Relaxed point defects in RaCdSiTe4 (Ama2)

Each is one defect in a periodic cell, named by the atoms that it adds and removes. Nearby atoms may have rearranged, and its site needn't be the most stable one. Unless it was free, the lattice is the bulk crystal's, which may come from another functional.

Ta in place of one Si atom (Cd8Ra8Si7TaTe32, charge +1), loosely relaxed in r2SCAN+rVV10:
56
Lattice="0 0 13.9525 0 12.1612 6.9762 -12.2833 0 6.9762" pbc="T T T"
Te -1.018 2.84 4.837
Te -5.119 2.887 4.912
Cd -3.05 3.031 6.839
Si -3.034 8.934 6.849
Te -5.102 8.908 8.322
Te -11.231 3.201 8.398
Te -7.196 3.203 8.408
Te -1.003 8.945 8.366
Te -3.06 0.882 8.783
Te -3.033 4.948 8.894
Cd -3.073 9.116 10.31
Si -3.043 2.857 10.354
Cd -9.218 3.061 10.395
Ra -6.102 6.082 10.397
Ra -0.032 6.137 10.559
Te -5.124 2.839 11.806
Te -11.263 9.276 11.823
Te -7.163 9.28 11.829
Te -1.023 2.889 11.893
Te -9.215 0.994 12.338
Te -9.222 5.313 12.275
Te -3.119 6.96 12.257
Te -3.098 11.025 12.369
Cd -3.097 3.029 13.814
Ta -9.209 3.19 13.815
Si -3.104 8.934 13.825
Cd -9.216 9.086 13.791
Ra -6.131 12.143 13.952
Ra -0.061 12.106 13.967
Ra -12.279 12.151 13.95
Te -11.375 3.249 15.314
Te -7.041 3.257 15.311
Te -5.14 8.949 15.335
Te -1.041 8.914 15.304
Te -9.215 11.273 15.662
Te -3.085 0.882 15.762
Te -3.115 4.948 15.867
Te -9.218 7.217 15.913
Cd -9.206 3.041 17.203
Si -3.096 2.859 17.331
Cd -3.075 9.118 17.286
Si -9.21 9.351 17.296
Ra -0.034 6.095 17.368
Ra -6.101 6.129 17.539
Te -11.261 9.368 18.791
Te -7.163 9.374 18.799
Te -9.209 5.148 19.161
Te -3.017 6.962 19.233
Te -9.211 1.149 19.291
Te -3.047 11.026 19.345
Si -9.21 3.207 20.798
Cd -9.214 9.134 20.757
Ra -6.076 12.1 20.949
Te -9.21 11.28 22.725
Te -9.206 7.214 22.788
Si -9.211 9.286 24.279

Ta in place of one Si atom (Cd8Ra8Si7TaTe32, charge -1), loosely relaxed in r2SCAN+rVV10:
56
Lattice="0 0 13.9525 0 12.1612 6.9762 -12.2833 0 6.9762" pbc="T T T"
Te -0.978 2.838 4.816
Te -5.094 2.908 4.977
Cd -2.978 3.009 6.864
Si -3.04 8.943 6.858
Ra -6.134 0.016 6.956
Te -11.3 3.238 8.314
Te -7.13 3.223 8.321
Te -5.131 8.935 8.334
Te -0.999 8.97 8.395
Te -3.027 0.859 8.814
Te -3.025 4.962 8.899
Cd -9.218 3.047 10.271
Cd -3.094 9.099 10.325
Si -3.051 2.863 10.371
Ra -6.149 6.09 10.372
Ra -0.046 6.144 10.57
Te -5.167 2.83 11.79
Te -11.28 9.284 11.825
Te -7.147 9.272 11.831
Te -1.046 2.92 11.954
Te -9.211 5.241 12.221
Te -9.211 1.103 12.315
Te -3.124 6.943 12.268
Te -3.062 11.046 12.362
Cd -3.166 3.008 13.838
Si -3.101 8.943 13.834
Cd -9.216 9.094 13.786
Ra -0.018 0.005 13.928
Ta -9.209 3.224 13.92
Ra -0.026 12.146 13.964
Te -1.011 8.945 15.31
Te -7.022 3.25 15.419
Te -11.394 3.255 15.422
Te -5.141 8.959 15.373
Te -9.206 11.296 15.655
Te -3.108 0.859 15.789
Te -3.101 4.961 15.875
Te -9.203 7.217 15.907
Si -3.091 2.862 17.347
Cd -9.206 3.087 17.271
Cd -3.045 9.1 17.302
Si -9.214 9.362 17.292
Ra -6.103 6.157 17.546
Te -11.274 9.395 18.799
Te -7.154 9.38 18.797
Te -9.205 5.215 19.215
Te -3.009 6.944 19.244
Te -9.203 1.141 19.312
Te -3.064 11.047 19.338
Si -9.212 3.226 20.795
Cd -9.214 9.221 20.766
Ra -6.121 12.16 20.937
Te -9.207 7.247 22.758
Te -9.208 11.346 22.759
Ra -12.28 6.08 24.326
Si -9.211 9.31 24.281

Ta in place of one Si atom (Cd8Ra8Si7TaTe32, atomic moments summing to 0.7 μB), relaxed in r2SCAN+rVV10:
56
Lattice="0 0 13.9525 0 12.1612 6.9762 -12.2833 0 6.9762" pbc="T T T"
Te -1.009 2.855 4.844
Te -5.104 2.882 4.93
Cd -3.034 3.025 6.853
Te -5.114 8.923 8.322
Te -11.249 3.204 8.362
Te -7.177 3.203 8.37
Te -1.011 8.945 8.36
Te -3.055 0.873 8.792
Te -3.049 4.949 8.907
Cd -3.081 9.112 10.31
Si -3.053 2.853 10.361
Cd -9.216 3.06 10.385
Ra -6.148 6.067 10.411
Ra -0.009 6.092 10.533
Te -5.134 2.854 11.814
Te -11.265 9.287 11.806
Te -7.162 9.286 11.813
Te -1.039 2.884 11.911
Te -9.213 5.306 12.232
Te -9.214 1.021 12.33
Te -3.111 6.959 12.252
Te -3.086 11.028 12.374
Cd -3.113 3.025 13.83
Si -3.092 8.932 13.823
Cd -9.216 9.077 13.779
Ta -9.21 3.216 13.855
Ra -6.132 12.155 13.946
Ra -0.012 12.149 13.958
Te -5.132 8.944 15.331
Te -1.028 8.927 15.303
Te -11.398 3.227 15.365
Te -7.022 3.233 15.365
Te -9.215 11.261 15.659
Te -3.088 0.873 15.768
Te -3.093 4.949 15.884
Te -9.214 7.208 15.9
Cd -9.208 3.065 17.21
Si -3.086 2.853 17.338
Cd -3.065 9.113 17.286
Si -9.211 9.337 17.295
Ra -6.126 6.09 17.51
Te -11.271 9.353 18.782
Te -7.154 9.353 18.787
Te -9.212 5.176 19.211
Te -3.027 6.958 19.228
Te -9.213 1.148 19.306
Te -3.055 11.028 19.35
Cd -9.214 9.158 20.742
Si -9.21 3.208 20.801
Si -3.047 8.932 20.799
Ra -6.118 12.148 20.937
Ra 0 12.158 20.921
Te -9.214 11.284 22.723
Te -9.212 7.222 22.75
Si -9.211 9.282 24.263
Ra -12.275 6.068 24.364

Ta in place of one Si atom (Cd8Ra8Si7TaTe32, charge +1), relaxed in HSE06:
56
Lattice="0 0 13.9525 0 12.1612 6.9762 -12.2833 0 6.9762" pbc="T T T"
Te -1.029 2.854 4.835
Te -5.104 2.885 4.902
Cd -3.051 3.064 6.838
Si -3.032 8.924 6.852
Te -5.087 8.913 8.313
Te -11.214 3.2 8.393
Te -7.214 3.203 8.404
Te -1.017 8.95 8.363
Te -3.048 0.909 8.763
Te -3.021 4.938 8.931
Cd -3.075 9.151 10.31
Si -3.046 2.849 10.358
Cd -9.219 3.025 10.394
Ra -6.1 6.088 10.394
Ra -0.032 6.145 10.561
Te -5.113 2.848 11.805
Te -11.246 9.271 11.81
Te -7.18 9.272 11.819
Te -1.038 2.886 11.884
Te -3.116 6.987 12.237
Te -9.216 5.282 12.277
Te -9.212 0.989 12.376
Te -3.094 11.016 12.407
Cd -3.097 3.062 13.814
Ta -9.211 3.185 13.816
Si -3.105 8.925 13.828
Cd -9.216 9.051 13.789
Ra -6.129 12.146 13.949
Ra -0.06 12.11 13.968
Te -11.366 3.243 15.292
Te -7.055 3.248 15.289
Te -5.126 8.948 15.33
Te -1.055 8.922 15.297
Te -9.215 11.245 15.648
Te -3.091 0.909 15.741
Te -3.123 4.938 15.907
Te -9.216 7.221 15.945
Cd -9.209 3.007 17.198
Si -3.092 2.849 17.335
Cd -3.074 9.153 17.285
Si -9.21 9.354 17.299
Ra -0.038 6.095 17.361
Ra -6.097 6.138 17.541
Te -11.247 9.374 18.785
Te -7.178 9.379 18.794
Te -9.212 5.119 19.137
Te -3.02 6.988 19.211
Te -9.214 1.159 19.325
Te -3.046 11.017 19.383
Si -9.21 3.217 20.8
Cd -9.215 9.099 20.754
Ra -6.078 12.103 20.949
Ra 0 12.154 20.921
Te -9.211 11.256 22.701
Te -9.21 7.221 22.818
Si -9.21 9.293 24.275

Ta in place of one Si atom (Cd8Ra8Si7TaTe32, atomic moments summing to 0.7 μB), relaxed in HSE06:
56
Lattice="0 0 13.9525 0 12.1612 6.9762 -12.2833 0 6.9762" pbc="T T T"
Si -3.084 2.847 3.396
Te -1.011 2.843 4.832
Te -5.073 2.887 4.947
Si -3.045 8.923 6.85
Cd -3.002 3.069 6.857
Te -11.242 3.208 8.32
Te -7.183 3.205 8.329
Te -5.104 8.916 8.306
Te -1.031 8.948 8.365
Te -3.037 0.906 8.773
Te -3.049 4.941 8.95
Cd -9.216 2.99 10.336
Cd -3.099 9.158 10.306
Si -3.054 2.845 10.371
Ra -6.168 6.067 10.412
Ra -0.02 6.112 10.544
Te -5.13 2.84 11.801
Te -11.249 9.279 11.79
Te -7.176 9.276 11.796
Te -1.068 2.894 11.927
Te -9.211 5.218 12.2
Te -3.122 6.99 12.224
Te -9.211 1.064 12.382
Te -3.081 11.02 12.412
Cd -3.144 3.069 13.832
Si -3.093 8.922 13.826
Cd -9.215 9.017 13.763
Ra 0 0.001 13.94
Ta -9.21 3.226 13.943
Ra -6.133 12.158 13.942
Ra -0.007 12.141 13.953
Te -5.111 8.946 15.335
Te -1.038 8.922 15.288
Te -11.417 3.219 15.403
Te -7.001 3.221 15.401
Te -9.213 11.225 15.621
Te -3.1 0.907 15.75
Te -3.091 4.941 15.925
Te -9.212 7.208 15.925
Cd -9.208 3.017 17.222
Cd -3.048 9.158 17.282
Si -9.211 9.343 17.281
Ra -6.115 6.111 17.521
Te -11.253 9.365 18.764
Te -7.172 9.363 18.768
Te -9.211 5.148 19.164
Te -3.017 6.991 19.201
Te -9.21 1.145 19.34
Te -3.061 11.02 19.386
Cd -9.214 9.134 20.733
Si -9.21 3.22 20.784
Ra -6.131 12.138 20.93
Te -9.211 11.265 22.694
Te -9.21 7.238 22.781
Si -9.211 9.297 24.256
Ra -12.253 6.069 24.364

Ta in place of one Si atom (Cd8Ra8Si7TaTe32, charge -1), relaxed in HSE06:
56
Lattice="0 0 13.9525 0 12.1612 6.9762 -12.2833 0 6.9762" pbc="T T T"
Si -3.087 2.849 3.404
Te -0.987 2.823 4.802
Te -5.058 2.912 4.994
Cd -2.95 3.083 6.864
Si -3.052 8.937 6.863
Ra -6.124 0.014 6.956
Te -7.095 3.272 8.151
Te -5.117 8.928 8.316
Te -1.037 8.97 8.382
Te -3.022 0.909 8.777
Te -3.067 4.957 8.966
Cd -9.218 3 10.177
Cd -3.115 9.169 10.318
Si -3.053 2.851 10.379
Ra -12.185 6.026 10.418
Ra -6.235 6.024 10.416
Ra -0.033 6.142 10.566
Te -5.155 2.822 11.774
Te -11.26 9.264 11.795
Te -7.165 9.262 11.8
Te -1.084 2.916 11.973
Te -3.142 7.003 12.234
Te -9.21 5.086 12.253
Te -9.21 1.26 12.401
Te -3.063 11.036 12.423
Cd -3.196 3.082 13.839
Si -3.085 8.936 13.839
Cd -9.214 9.017 13.767
Ra -0.009 0.023 13.932
Ra -12.233 0.03 13.961
Ra -6.192 0.025 13.957
Ta -9.209 3.26 14.138
Te -1.024 8.932 15.298
Te -5.105 8.967 15.352
Te -11.467 3.211 15.522
Te -6.951 3.212 15.524
Te -9.211 11.239 15.627
Te -3.114 0.909 15.753
Te -3.067 4.954 15.943
Te -9.206 7.201 15.919
Cd -9.209 3.021 17.271
Cd -3.031 9.168 17.294
Si -9.211 9.346 17.281
Ra -6.114 6.138 17.543
Te -11.254 9.382 18.773
Te -7.171 9.379 18.776
Te -9.197 5.184 19.159
Te -2.997 7.003 19.21
Te -9.209 1.129 19.343
Te -3.076 11.036 19.397
Si -9.212 3.234 20.752
Cd -9.213 9.209 20.757
Te -11.335 3.271 22.095
Te -9.21 11.32 22.745
Te -9.208 7.257 22.77
Si -9.21 9.307 24.265
